Relaxed point defects in Al2O3 (R-3c)

Each is one defect in a periodic cell, named by the atoms that it adds and removes. Nearby atoms may have rearranged, and its site needn't be the most stable one. Unless it was free, the lattice is the bulk crystal's, which may come from another functional.

One interstitial K atom (Al32KO48, charge +1), loosely relaxed in r2SCAN:
81
Lattice="-4.7591 -8.2431 0 -9.5183 0 0 -4.7591 -2.7477 -8.6635" pbc="T T T"
Al -9.53 -8.26 -8.438
Al -11.901 -4.101 -8.437
Al -7.114 -4.127 -8.437
Al -14.274 -8.245 -8.255
O -8.749 -6.751 -7.684
O -10.987 -5.536 -7.686
O -8.811 -4.204 -7.682
O -8.613 -9.601 -7.566
O -11.179 -8.396 -7.612
O -6.171 -5.488 -7.614
O -13.521 -4.225 -7.566
O -6.412 -2.66 -7.565
O -11.196 -2.602 -7.614
O -13.352 -9.633 -7.532
O -15.938 -8.35 -7.533
O -13.535 -6.749 -7.534
Al -11.883 -6.911 -6.762
Al -7.107 -6.84 -6.765
Al -9.559 -2.742 -6.761
Al -4.756 -2.749 -6.749
Al -9.519 -5.496 -6.614
Al -16.666 -9.592 -6.253
Al -11.913 -9.642 -6.252
Al -14.246 -5.499 -6.254
O -10.429 -7.036 -5.627
O -7.717 -5.52 -5.629
O -10.403 -3.938 -5.636
O -10.279 -9.779 -5.417
O -15.008 -9.714 -5.404
O -12.636 -8.148 -5.405
O -7.878 -8.09 -5.386
O -15.177 -6.875 -5.407
O -12.581 -5.622 -5.386
O -5.425 -4.016 -5.417
O -8.092 -2.784 -5.383
O -12.842 -2.694 -5.417
Al -9.539 -8.342 -4.611
Al -14.275 -8.243 -4.575
Al -11.971 -4.054 -4.612
Al -7.035 -4.092 -4.612
K -9.512 -5.488 -4.333
Al -11.991 -6.9 -4.054
Al -7.06 -6.938 -4.057
Al -4.755 -2.747 -4.09
Al -9.491 -2.646 -4.048
O -10.941 -8.211 -3.279
O -6.453 -5.371 -3.28
O -3.853 -4.118 -3.259
O -11.152 -2.904 -3.28
O -6.394 -2.846 -3.259
O -4.022 -1.28 -3.259
O -6.189 -8.297 -3.248
O -13.604 -6.975 -3.248
O -8.752 -1.21 -3.246
O -8.637 -7.059 -3.038
O -11.31 -5.474 -3.037
O -8.604 -3.949 -3.027
Al -4.786 -5.494 -2.412
Al -7.118 -1.351 -2.411
Al -2.365 -1.401 -2.412
Al -9.517 -5.497 -2.052
Al -9.473 -8.252 -1.901
Al -14.275 -8.242 -1.915
Al -11.924 -4.153 -1.902
Al -7.15 -4.08 -1.9
O -7.835 -8.389 -1.051
O -12.619 -8.332 -1.099
O -5.51 -6.767 -1.099
O -12.86 -5.505 -1.052
O -5.496 -4.244 -1.132
O -7.851 -2.595 -1.051
O -3.093 -2.642 -1.132
O -10.419 -1.39 -1.1
O -5.679 -1.36 -1.132
O -10.22 -6.789 -0.982
O -8.045 -5.46 -0.981
O -10.284 -4.243 -0.98
Al -4.757 -2.749 -0.409
Al -11.917 -6.865 -0.227
Al -7.13 -6.891 -0.226
Al -9.501 -2.732 -0.227

One interstitial K atom (Al32KO48, charge -1), loosely relaxed in r2SCAN:
81
Lattice="-4.7591 -8.2431 0 -9.5183 0 0 -4.7591 -2.7477 -8.6635" pbc="T T T"
Al -14.297 -8.26 -8.46
Al -11.881 -4.136 -8.382
Al -9.531 -8.24 -8.284
Al -7.038 -4.119 -8.253
O -6.263 -5.819 -7.904
O -13.479 -6.801 -7.668
O -13.543 -4.257 -7.656
O -6.452 -2.447 -7.677
O -13.402 -9.579 -7.579
O -15.938 -8.434 -7.583
O -11.195 -8.284 -7.554
O -10.912 -5.466 -7.561
O -8.612 -9.636 -7.507
O -8.789 -6.758 -7.514
O -8.719 -4.219 -7.498
O -11.199 -2.658 -7.514
Al -7.165 -6.983 -6.743
Al -11.853 -6.816 -6.738
Al -14.402 -5.62 -6.734
Al -4.843 -2.771 -6.714
Al -9.526 -2.718 -6.733
O -5.972 -4.207 -6.368
Al -11.916 -9.521 -6.3
Al -16.708 -9.681 -6.204
Al -9.478 -5.491 -6.211
O -15.199 -7.027 -5.611
O -12.4 -5.578 -5.509
O -15.051 -9.75 -5.382
O -10.29 -9.655 -5.435
O -7.878 -8.166 -5.377
O -12.646 -8.081 -5.387
O -10.386 -6.878 -5.389
O -7.824 -5.643 -5.36
O -10.184 -3.992 -5.38
O -12.9 -2.835 -5.388
O -8.105 -2.613 -5.447
Al -7.046 -3.945 -4.897
Al -14.301 -8.279 -4.585
Al -9.525 -8.25 -4.547
K -4.86 -5.213 -4.548
Al -11.819 -4.069 -4.543
Al -11.856 -6.856 -4.091
Al -9.482 -2.729 -4.068
Al -7.209 -6.85 -4.005
Al -4.99 -2.669 -3.898
O -6.214 -8.22 -3.25
O -11.167 -5.358 -3.256
O -8.554 -4.074 -3.256
O -10.989 -8.208 -3.209
O -13.507 -6.959 -3.161
O -8.834 -6.961 -3.232
O -11.148 -2.813 -3.23
O -8.804 -1.223 -3.221
O -4.052 -1.215 -3.225
O -3.796 -4.025 -2.994
O -6.445 -5.551 -2.936
O -6.354 -2.653 -2.804
Al -9.5 -5.454 -2.437
Al -2.416 -1.343 -2.355
Al -7.189 -1.251 -2.3
Al -4.741 -5.484 -2.118
Al -7.119 -4.076 -1.956
Al -14.297 -8.201 -1.911
Al -9.528 -8.208 -1.883
Al -11.904 -4.083 -1.859
O -10.219 -4.257 -1.182
O -7.869 -8.296 -1.112
O -10.277 -6.742 -1.073
O -8.094 -5.469 -1.074
O -3.116 -2.567 -1.051
O -10.451 -1.332 -1.08
O -12.65 -8.322 -1.039
O -5.433 -6.763 -0.973
O -12.789 -5.474 -0.97
O -7.881 -2.605 -1.04
O -5.483 -4.234 -0.948
O -5.646 -1.249 -0.92
Al -9.531 -2.759 -0.458
Al -7.163 -6.826 -0.28
Al -11.898 -6.879 -0.183
Al -4.738 -2.7 -0.208

One interstitial K atom (Al32KO48, charge -3), loosely relaxed in r2SCAN:
81
Lattice="-4.7591 -8.2431 0 -9.5183 0 0 -4.7591 -2.7477 -8.6635" pbc="T T T"
Al -14.29 -8.223 -8.425
Al -11.91 -4.131 -8.424
Al -9.532 -8.265 -8.263
Al -7.104 -4.129 -8.255
O -15.761 -5.915 -8.022
O -13.658 -4.218 -7.979
O -11.197 -10.65 -7.655
O -13.399 -9.562 -7.562
O -15.941 -8.44 -7.559
O -13.501 -6.757 -7.612
O -10.974 -5.464 -7.56
O -8.611 -9.656 -7.48
O -11.204 -8.241 -7.536
O -8.802 -6.746 -7.53
O -8.826 -4.21 -7.537
O -11.212 -2.676 -7.513
Al -14.473 -5.39 -6.831
Al -7.16 -6.949 -6.742
Al -11.916 -6.779 -6.673
Al -4.897 -2.923 -6.657
Al -9.54 -2.703 -6.714
O -6.426 -4.331 -6.564
Al -11.896 -9.5 -6.279
Al -16.701 -9.649 -6.175
Al -9.528 -5.492 -6.198
O -15.307 -7.054 -5.516
O -15.007 -9.727 -5.385
O -10.318 -9.565 -5.37
O -7.906 -8.156 -5.38
O -12.656 -8.061 -5.375
O -10.358 -6.896 -5.377
O -10.166 -3.973 -5.358
O -8.106 -2.599 -5.439
O -7.936 -5.681 -5.324
O -12.262 -5.579 -5.343
O -12.649 -2.642 -5.144
Al -7.076 -3.989 -4.971
Al -14.303 -8.261 -4.573
Al -9.504 -8.222 -4.517
K -4.842 -5.257 -4.547
Al -11.792 -4.059 -4.474
Al -11.825 -6.829 -4.055
Al -9.46 -2.726 -4.064
Al -4.896 -2.657 -4.105
Al -7.182 -6.855 -4.045
O -8.545 -4.083 -3.255
O -10.971 -8.185 -3.185
O -6.211 -8.233 -3.236
O -8.798 -6.973 -3.196
O -11.111 -5.373 -3.177
O -8.775 -1.227 -3.224
O -4.052 -1.199 -3.194
O -13.491 -6.98 -3.139
O -11.067 -2.835 -3.142
O -3.745 -4.054 -3.015
O -6.447 -5.58 -2.919
O -6.288 -2.685 -2.946
Al -9.452 -5.467 -2.416
Al -2.413 -1.355 -2.365
Al -7.129 -1.293 -2.346
Al -4.731 -5.492 -2.143
Al -7.079 -4.089 -2.027
Al -14.279 -8.214 -1.907
Al -9.518 -8.217 -1.87
Al -11.882 -4.099 -1.836
O -10.173 -4.296 -1.187
O -12.606 -8.318 -1.082
O -7.875 -8.305 -1.064
O -8.072 -5.465 -1.052
O -7.843 -2.645 -1.13
O -3.144 -2.573 -1.053
O -10.494 -1.332 -1.131
O -10.253 -6.766 -1.025
O -5.42 -6.768 -0.962
O -12.782 -5.485 -0.952
O -5.479 -4.234 -0.975
O -5.67 -1.289 -0.961
Al -9.521 -2.753 -0.542
Al -7.156 -6.818 -0.255
Al -11.892 -6.893 -0.156
Al -4.764 -2.717 -0.206

One interstitial K atom (Al32KO48, charge -2, atomic moments summing to 0.9 μB), loosely relaxed in r2SCAN:
81
Lattice="-4.7591 -8.2431 0 -9.5183 0 0 -4.7591 -2.7477 -8.6635" pbc="T T T"
Al -14.309 -8.261 -8.465
Al -11.897 -4.127 -8.385
Al -9.559 -8.238 -8.298
Al -7.043 -4.109 -8.206
O -6.319 -5.859 -7.931
O -11.206 -10.643 -7.689
O -13.508 -6.794 -7.737
O -13.594 -4.205 -7.736
O -13.409 -9.572 -7.573
O -15.948 -8.436 -7.578
O -11.223 -8.238 -7.551
O -10.944 -5.457 -7.555
O -8.627 -9.638 -7.52
O -8.818 -6.756 -7.531
O -8.749 -4.214 -7.509
O -11.197 -2.66 -7.516
Al -14.484 -5.585 -6.808
Al -7.211 -6.999 -6.729
Al -11.938 -6.764 -6.696
Al -4.866 -2.783 -6.693
Al -9.52 -2.717 -6.716
O -6.103 -4.193 -6.438
Al -11.916 -9.496 -6.301
Al -16.708 -9.689 -6.209
Al -9.518 -5.499 -6.191
O -15.353 -7.089 -5.493
O -15.041 -9.749 -5.381
O -10.3 -9.661 -5.434
O -7.921 -8.213 -5.391
O -12.665 -8.054 -5.388
O -10.335 -6.931 -5.383
O -7.869 -5.65 -5.366
O -10.15 -3.964 -5.361
O -12.867 -2.832 -5.39
O -8.076 -2.606 -5.432
O -12.151 -5.561 -5.345
Al -7.012 -3.974 -4.886
Al -14.31 -8.272 -4.567
K -4.75 -5.279 -4.585
Al -9.517 -8.279 -4.538
Al -11.784 -4.047 -4.488
Al -11.799 -6.832 -4.06
Al -9.452 -2.721 -4.07
Al -7.179 -6.863 -4.045
Al -4.949 -2.709 -3.926
O -8.54 -4.074 -3.257
O -10.973 -8.213 -3.199
O -6.218 -8.233 -3.214
O -8.806 -6.98 -3.221
O -11.12 -5.358 -3.169
O -11.11 -2.799 -3.212
O -8.794 -1.222 -3.216
O -4.048 -1.234 -3.218
O -13.485 -6.984 -3.142
O -6.455 -5.524 -2.994
O -3.741 -4.003 -3.016
O -6.375 -2.665 -2.884
Al -9.462 -5.461 -2.43
Al -7.171 -1.258 -2.307
Al -2.414 -1.348 -2.335
Al -4.744 -5.466 -2.174
Al -7.11 -4.078 -1.975
Al -14.297 -8.198 -1.903
Al -9.52 -8.214 -1.882
Al -11.889 -4.09 -1.836
O -10.2 -4.258 -1.179
O -7.878 -8.301 -1.089
O -10.271 -6.757 -1.053
O -8.083 -5.477 -1.092
O -7.864 -2.602 -1.065
O -3.128 -2.569 -1.054
O -10.459 -1.334 -1.075
O -12.639 -8.317 -1.05
O -5.447 -6.738 -0.997
O -12.801 -5.471 -0.973
O -5.486 -4.216 -0.986
O -5.66 -1.268 -0.945
Al -9.514 -2.757 -0.482
Al -7.168 -6.816 -0.282
Al -11.91 -6.876 -0.181
Al -4.743 -2.699 -0.197

One interstitial K atom (Al32KO48, atomic moments summing to 1.1 μB), loosely relaxed in r2SCAN:
81
Lattice="-4.7591 -8.2431 0 -9.5183 0 0 -4.7591 -2.7477 -8.6635" pbc="T T T"
Al -9.529 -8.259 -8.432
Al -11.902 -4.103 -8.432
Al -7.116 -4.126 -8.432
Al -14.275 -8.244 -8.279
O -8.754 -6.756 -7.651
O -10.991 -5.526 -7.652
O -8.805 -4.205 -7.65
O -13.351 -9.629 -7.561
O -8.61 -9.61 -7.574
O -11.183 -8.388 -7.614
O -15.936 -8.35 -7.56
O -13.538 -6.751 -7.561
O -6.176 -5.493 -7.614
O -13.531 -4.223 -7.573
O -6.406 -2.654 -7.574
O -11.188 -2.604 -7.615
Al -11.9 -6.911 -6.744
Al -7.101 -6.852 -6.744
Al -9.549 -2.726 -6.744
Al -4.756 -2.748 -6.738
Al -9.519 -5.495 -6.584
Al -16.662 -9.606 -6.253
Al -11.902 -9.631 -6.253
Al -14.262 -5.496 -6.252
O -10.536 -7.126 -5.528
O -7.591 -5.565 -5.525
O -10.419 -3.801 -5.53
O -10.265 -9.773 -5.415
O -15.01 -9.67 -5.418
O -12.673 -8.17 -5.419
O -7.87 -8.113 -5.425
O -15.14 -6.897 -5.419
O -12.605 -5.617 -5.424
O -5.437 -4.008 -5.414
O -8.075 -2.763 -5.424
O -12.844 -2.709 -5.415
Al -9.511 -8.331 -4.572
Al -14.274 -8.244 -4.565
Al -11.974 -4.084 -4.572
Al -7.062 -4.074 -4.572
K -9.512 -5.495 -4.331
Al -11.969 -6.918 -4.092
Al -7.057 -6.908 -4.093
Al -9.52 -2.661 -4.092
Al -4.756 -2.748 -4.1
O -6.187 -8.283 -3.25
O -10.957 -8.23 -3.24
O -13.594 -6.984 -3.25
O -6.426 -5.375 -3.24
O -3.89 -4.096 -3.246
O -11.161 -2.88 -3.24
O -6.357 -2.822 -3.246
O -4.021 -1.323 -3.246
O -8.766 -1.218 -3.25
O -8.612 -7.194 -3.136
O -11.438 -5.427 -3.137
O -8.496 -3.865 -3.137
Al -4.769 -5.497 -2.412
Al -7.13 -1.362 -2.412
Al -2.369 -1.386 -2.412
Al -9.516 -5.496 -2.08
Al -9.482 -8.267 -1.921
Al -14.275 -8.244 -1.926
Al -11.931 -4.139 -1.92
Al -7.133 -4.081 -1.92
O -12.625 -8.338 -1.091
O -5.5 -6.769 -1.092
O -12.855 -5.499 -1.05
O -5.494 -4.241 -1.103
O -7.849 -2.604 -1.05
O -3.095 -2.642 -1.104
O -10.422 -1.382 -1.091
O -5.68 -1.363 -1.104
O -7.844 -8.388 -1.05
O -10.227 -6.788 -1.014
O -8.042 -5.467 -1.013
O -10.278 -4.236 -1.013
Al -4.756 -2.748 -0.386
Al -11.916 -6.866 -0.233
Al -7.13 -6.889 -0.233
Al -9.503 -2.733 -0.232

One interstitial Cu atom (Al32CuO48, charge +3, atomic moments summing to 1.9 μB), loosely relaxed in r2SCAN:
81
Lattice="-4.7591 -8.2431 0 -9.5183 0 0 -4.7591 -2.7477 -8.6635" pbc="T T T"
Al -9.527 -8.262 -8.435
Al -11.926 -4.117 -8.435
Al -7.137 -4.112 -8.435
Al -14.289 -8.243 -8.258
O -8.763 -6.758 -7.652
O -11.008 -5.531 -7.652
O -8.82 -4.2 -7.651
O -8.603 -9.613 -7.576
O -11.156 -8.337 -7.55
O -6.257 -5.485 -7.551
O -13.558 -4.241 -7.577
O -11.177 -2.667 -7.552
O -6.429 -2.635 -7.576
O -13.343 -9.607 -7.542
O -15.943 -8.382 -7.542
O -13.582 -6.741 -7.541
Al -11.942 -6.869 -6.763
Al -7.136 -6.899 -6.763
Al -9.513 -2.721 -6.764
Al -4.771 -2.749 -6.758
Al -9.531 -5.495 -6.607
Al -16.678 -9.622 -6.25
Al -11.902 -9.623 -6.25
Al -14.289 -5.487 -6.25
O -15.019 -9.752 -5.409
O -10.271 -9.753 -5.41
O -12.621 -8.124 -5.408
O -7.883 -8.102 -5.397
O -15.229 -6.86 -5.408
O -10.358 -6.846 -5.425
O -12.61 -5.624 -5.397
O -7.946 -5.541 -5.424
O -10.285 -4.105 -5.424
O -5.475 -4.011 -5.411
O -8.099 -2.767 -5.397
O -12.846 -2.727 -5.41
Al -9.52 -8.336 -4.584
Al -14.29 -8.246 -4.571
Al -11.995 -4.087 -4.585
Al -7.077 -4.067 -4.585
Cu -9.53 -5.497 -4.329
Al -11.983 -6.926 -4.073
Al -7.066 -6.906 -4.073
Al -9.541 -2.658 -4.074
Al -4.771 -2.748 -4.087
O -10.962 -8.227 -3.26
O -6.45 -5.37 -3.26
O -11.178 -2.892 -3.261
O -6.215 -8.266 -3.247
O -13.586 -6.983 -3.247
O -8.775 -6.888 -3.234
O -11.115 -5.453 -3.234
O -8.702 -4.148 -3.233
O -3.831 -4.134 -3.25
O -6.44 -2.87 -3.25
O -8.79 -1.241 -3.247
O -4.042 -1.242 -3.248
Al -4.772 -5.506 -2.408
Al -7.159 -1.37 -2.408
Al -2.382 -1.372 -2.408
Al -9.528 -5.499 -2.05
Al -9.548 -8.273 -1.894
Al -14.29 -8.244 -1.899
Al -11.924 -4.095 -1.894
Al -7.119 -4.124 -1.894
O -12.632 -8.359 -1.081
O -7.883 -8.327 -1.107
O -5.502 -6.753 -1.081
O -12.804 -5.509 -1.107
O -5.478 -4.252 -1.116
O -7.905 -2.657 -1.107
O -3.117 -2.612 -1.116
O -10.457 -1.381 -1.082
O -5.718 -1.387 -1.116
O -10.24 -6.794 -1.007
O -8.052 -5.463 -1.006
O -10.297 -4.237 -1.006
Al -4.771 -2.751 -0.4
Al -11.923 -6.882 -0.223
Al -7.135 -6.877 -0.222
Al -9.534 -2.732 -0.222

One interstitial Cu atom (Al32CuO48, charge -1), loosely relaxed in r2SCAN:
81
Lattice="-4.7591 -8.2431 0 -9.5183 0 0 -4.7591 -2.7477 -8.6635" pbc="T T T"
Al -14.286 -8.229 -8.428
Al -11.881 -4.125 -8.41
Al -9.53 -8.232 -8.318
Al -7.01 -4.093 -8.163
O -6.217 -5.784 -7.804
O -11.18 -10.603 -7.731
O -13.396 -9.568 -7.574
O -11.184 -8.247 -7.553
O -13.517 -6.748 -7.598
O -13.538 -4.229 -7.619
O -11.177 -2.648 -7.551
O -8.596 -9.617 -7.526
O -15.922 -8.4 -7.55
O -8.796 -6.749 -7.535
O -10.952 -5.46 -7.549
O -8.759 -4.207 -7.529
Al -4.84 -2.747 -6.751
Al -7.153 -6.928 -6.726
Al -11.899 -6.814 -6.71
Al -9.526 -2.71 -6.724
Al -14.361 -5.483 -6.482
O -6.149 -4.05 -6.413
Al -11.915 -9.537 -6.312
Al -16.68 -9.643 -6.217
Al -9.52 -5.49 -6.22
O -10.279 -9.753 -5.406
O -15.035 -9.723 -5.384
O -7.88 -8.153 -5.387
O -12.641 -8.105 -5.388
O -15.208 -6.91 -5.42
O -10.427 -6.879 -5.391
O -7.889 -5.655 -5.38
O -12.568 -5.606 -5.408
O -10.237 -3.993 -5.388
O -12.839 -2.76 -5.383
O -8.106 -2.638 -5.423
Al -7.106 -4.025 -4.842
Al -14.283 -8.253 -4.547
Al -9.53 -8.263 -4.55
Al -11.889 -4.104 -4.531
Cu -5.114 -4.983 -4.395
Al -11.879 -6.858 -4.078
Al -9.507 -2.733 -4.069
Al -7.164 -6.873 -4.04
Al -4.775 -2.739 -3.993
O -8.546 -4.115 -3.296
O -10.978 -8.234 -3.228
O -6.208 -8.246 -3.216
O -13.525 -6.953 -3.207
O -8.811 -6.982 -3.238
O -11.143 -5.381 -3.245
O -11.133 -2.826 -3.206
O -6.425 -2.782 -3.156
O -8.793 -1.237 -3.216
O -4.033 -1.248 -3.222
O -3.725 -4.087 -3.068
O -6.421 -5.565 -2.976
Al -9.49 -5.477 -2.433
Al -7.145 -1.336 -2.368
Al -2.39 -1.357 -2.312
Al -4.689 -5.509 -2.185
Al -7.108 -4.107 -1.972
Al -14.279 -8.23 -1.896
Al -9.517 -8.224 -1.9
Al -11.856 -4.088 -1.857
O -12.618 -8.34 -1.06
O -7.875 -8.305 -1.105
O -10.254 -6.752 -1.067
O -8.075 -5.458 -1.076
O -10.191 -4.256 -1.149
O -7.854 -2.629 -1.079
O -5.413 -6.744 -1.007
O -12.768 -5.477 -0.988
O -5.464 -4.206 -1.028
O -3.096 -2.6 -1.05
O -10.425 -1.345 -1.031
O -5.666 -1.343 -1.036
Al -7.155 -6.817 -0.315
Al -9.504 -2.774 -0.334
Al -11.882 -6.876 -0.191
Al -4.712 -2.711 -0.209

One interstitial Cu atom (Al32CuO48, charge -3), loosely relaxed in r2SCAN:
81
Lattice="-4.7591 -8.2431 0 -9.5183 0 0 -4.7591 -2.7477 -8.6635" pbc="T T T"
Al -14.314 -8.232 -8.354
Al -11.891 -4.124 -8.417
Al -9.494 -8.256 -8.311
Al -7.033 -4.052 -8.196
O -11.234 -10.553 -7.795
O -6.251 -5.778 -7.82
O -15.954 -8.404 -7.569
O -11.176 -8.214 -7.591
O -13.544 -6.706 -7.572
O -8.799 -6.749 -7.568
O -10.967 -5.456 -7.559
O -13.554 -4.209 -7.625
O -8.791 -4.204 -7.569
O -11.17 -2.657 -7.561
O -13.467 -9.561 -7.495
O -8.575 -9.634 -7.496
Al -7.164 -6.918 -6.702
Al -11.922 -6.811 -6.718
Al -4.86 -2.776 -6.689
Al -9.533 -2.718 -6.713
O -6.253 -4.032 -6.48
Al -11.934 -9.535 -6.387
Al -14.4 -5.432 -6.432
Al -9.546 -5.492 -6.256
Al -16.656 -9.61 -6.219
O -15.169 -6.953 -5.539
O -15.017 -9.729 -5.373
O -10.277 -9.685 -5.441
O -12.626 -8.109 -5.407
O -7.869 -8.139 -5.419
O -10.432 -6.867 -5.409
O -7.95 -5.659 -5.446
O -12.559 -5.609 -5.395
O -10.229 -4.001 -5.393
O -12.727 -2.691 -5.357
O -8.098 -2.664 -5.408
Al -7.096 -4.089 -4.879
Al -14.282 -8.238 -4.576
Al -9.471 -8.205 -4.57
Al -11.889 -4.094 -4.543
Cu -5.144 -4.897 -4.31
Al -11.863 -6.865 -4.091
Al -9.48 -2.749 -4.068
Al -4.744 -2.685 -4.075
Al -7.02 -6.63 -3.92
O -8.815 -6.947 -3.253
O -11.146 -5.383 -3.25
O -4.013 -1.221 -3.25
O -10.959 -8.242 -3.243
O -6.159 -8.247 -3.244
O -13.47 -7.027 -3.204
O -8.556 -4.139 -3.247
O -11.109 -2.824 -3.21
O -6.384 -2.801 -3.162
O -8.757 -1.273 -3.216
O -3.709 -4.063 -3.138
Al -9.524 -5.476 -2.373
Al -7.104 -1.366 -2.382
Al -2.369 -1.343 -2.356
O -6.668 -5.932 -2.292
Al -4.771 -5.591 -2.215
Al -7.122 -4.142 -1.955
Al -14.214 -8.284 -1.911
Al -9.512 -8.215 -1.928
Al -11.892 -4.087 -1.882
O -12.568 -8.38 -1.07
O -7.867 -8.3 -1.141
O -10.283 -6.776 -1.075
O -10.261 -4.236 -1.143
O -7.856 -2.638 -1.072
O -3.108 -2.586 -1.092
O -5.65 -1.355 -1.057
O -12.763 -5.471 -1.022
O -5.451 -4.213 -1.037
O -10.421 -1.357 -1.048
O -5.186 -6.857 -0.905
O -8.246 -5.376 -0.912
Al -7.047 -6.747 -0.571
Al -9.523 -2.793 -0.308
Al -11.898 -6.883 -0.201
Al -4.708 -2.723 -0.238

One interstitial Cu atom (Al32CuO48, charge -2, atomic moments summing to 0.7 μB), loosely relaxed in r2SCAN:
81
Lattice="-4.7591 -8.2431 0 -9.5183 0 0 -4.7591 -2.7477 -8.6635" pbc="T T T"
Al -14.29 -8.228 -8.429
Al -11.885 -4.136 -8.387
Al -9.53 -8.235 -8.339
Al -7.003 -4.094 -8.182
O -6.23 -5.821 -7.81
O -11.184 -10.574 -7.743
O -13.405 -9.568 -7.578
O -15.934 -8.428 -7.571
O -11.186 -8.236 -7.568
O -13.518 -6.763 -7.578
O -8.791 -6.759 -7.552
O -10.931 -5.47 -7.562
O -13.537 -4.243 -7.6
O -8.607 -9.625 -7.534
O -8.751 -4.21 -7.529
O -11.187 -2.654 -7.535
Al -7.158 -6.959 -6.739
Al -11.884 -6.814 -6.714
Al -4.845 -2.766 -6.739
Al -9.53 -2.713 -6.725
O -6.176 -4.047 -6.5
Al -14.37 -5.525 -6.398
Al -11.914 -9.527 -6.326
Al -16.689 -9.652 -6.212
Al -9.523 -5.502 -6.23
O -15.281 -7.048 -5.463
O -15.039 -9.745 -5.377
O -10.293 -9.72 -5.408
O -7.909 -8.18 -5.394
O -12.639 -8.11 -5.389
O -10.388 -6.902 -5.396
O -7.894 -5.669 -5.401
O -12.413 -5.619 -5.43
O -10.22 -3.997 -5.385
O -12.858 -2.757 -5.386
O -8.111 -2.626 -5.44
Al -7.106 -4.04 -4.974
Al -14.284 -8.261 -4.55
Al -9.521 -8.251 -4.544
Al -11.907 -4.103 -4.546
Cu -5.162 -4.837 -4.37
Al -7.134 -6.872 -4.061
Al -11.87 -6.844 -4.09
Al -9.498 -2.742 -4.067
Al -4.878 -2.675 -3.975
O -8.535 -4.103 -3.288
O -6.209 -8.26 -3.205
O -10.975 -8.208 -3.213
O -13.504 -6.995 -3.194
O -8.791 -6.971 -3.237
O -11.131 -5.376 -3.23
O -11.135 -2.827 -3.209
O -8.795 -1.248 -3.207
O -4.036 -1.23 -3.216
O -3.731 -4.087 -3.092
O -6.414 -5.58 -2.971
O -6.374 -2.679 -2.974
Al -9.473 -5.464 -2.432
Al -2.395 -1.363 -2.319
Al -7.163 -1.284 -2.321
Al -4.687 -5.533 -2.225
Al -7.089 -4.075 -1.996
Al -14.29 -8.238 -1.896
Al -9.514 -8.213 -1.895
Al -11.855 -4.096 -1.874
O -7.87 -8.304 -1.105
O -10.251 -6.748 -1.064
O -8.071 -5.445 -1.079
O -10.188 -4.252 -1.144
O -3.101 -2.603 -1.062
O -12.631 -8.337 -1.043
O -5.409 -6.749 -1.017
O -12.767 -5.487 -1.009
O -5.45 -4.222 -1.028
O -7.867 -2.624 -1.037
O -10.43 -1.351 -1.017
O -5.654 -1.292 -0.975
Al -7.152 -6.804 -0.329
Al -9.505 -2.778 -0.282
Al -11.886 -6.878 -0.189
Al -4.718 -2.711 -0.219

One interstitial Cu atom (Al32CuO48, atomic moments summing to 0.7 μB), loosely relaxed in r2SCAN:
81
Lattice="-4.7591 -8.2431 0 -9.5183 0 0 -4.7591 -2.7477 -8.6635" pbc="T T T"
Al -14.28 -8.244 -8.424
Al -11.885 -4.117 -8.427
Al -7.134 -4.098 -8.406
Al -9.517 -8.234 -8.329
O -6.223 -5.572 -7.694
O -13.371 -9.596 -7.571
O -15.926 -8.358 -7.567
O -11.173 -8.329 -7.555
O -13.523 -6.754 -7.616
O -8.791 -6.742 -7.55
O -10.966 -5.48 -7.575
O -13.544 -4.224 -7.636
O -8.779 -4.214 -7.553
O -11.176 -2.635 -7.568
O -6.43 -2.56 -7.644
O -8.594 -9.614 -7.543
Al -4.79 -2.74 -6.752
Al -11.887 -6.854 -6.727
Al -7.145 -6.874 -6.733
Al -9.529 -2.726 -6.73
Al -14.291 -5.511 -6.481
Al -11.906 -9.593 -6.261
Al -16.672 -9.617 -6.233
Al -9.525 -5.479 -6.238
O -5.782 -4.002 -5.854
O -15.029 -9.718 -5.404
O -10.259 -9.728 -5.391
O -12.635 -8.115 -5.404
O -7.882 -8.129 -5.4
O -15.198 -6.891 -5.446
O -10.437 -6.865 -5.407
O -12.589 -5.599 -5.442
O -7.881 -5.615 -5.392
O -10.25 -3.995 -5.403
O -12.847 -2.752 -5.395
O -8.102 -2.691 -5.417
Al -14.282 -8.246 -4.566
Al -9.535 -8.233 -4.563
Al -7.191 -4.056 -4.637
Al -11.888 -4.094 -4.538
Cu -5.002 -5.032 -4.342
Al -11.887 -6.864 -4.08
Al -7.185 -6.884 -4.066
Al -9.524 -2.72 -4.085
Al -4.741 -2.685 -3.999
O -8.601 -4.106 -3.267
O -10.979 -8.241 -3.241
O -6.212 -8.229 -3.245
O -13.517 -6.99 -3.201
O -8.825 -6.977 -3.242
O -11.167 -5.375 -3.245
O -11.13 -2.82 -3.227
O -6.438 -2.835 -3.236
O -8.792 -1.245 -3.241
O -4.019 -1.217 -3.225
O -6.525 -5.499 -3.068
O -3.712 -3.991 -3.051
Al -9.515 -5.485 -2.415
Al -7.148 -1.354 -2.398
Al -2.371 -1.353 -2.387
Al -4.716 -5.511 -2.206
Al -14.268 -8.234 -1.918
Al -9.522 -8.226 -1.911
Al -11.857 -4.089 -1.862
Al -7.139 -4.123 -1.927
O -12.618 -8.346 -1.069
O -7.868 -8.327 -1.088
O -10.255 -6.752 -1.072
O -8.079 -5.481 -1.058
O -10.218 -4.237 -1.102
O -7.856 -2.63 -1.097
O -5.673 -1.366 -1.072
O -10.434 -1.349 -1.09
O -5.45 -6.759 -1.022
O -12.793 -5.479 -1.01
O -5.49 -4.229 -1.033
O -3.091 -2.594 -1.039
Al -9.51 -2.737 -0.331
Al -11.887 -6.872 -0.209
Al -7.146 -6.849 -0.245
Al -4.745 -2.731 -0.221
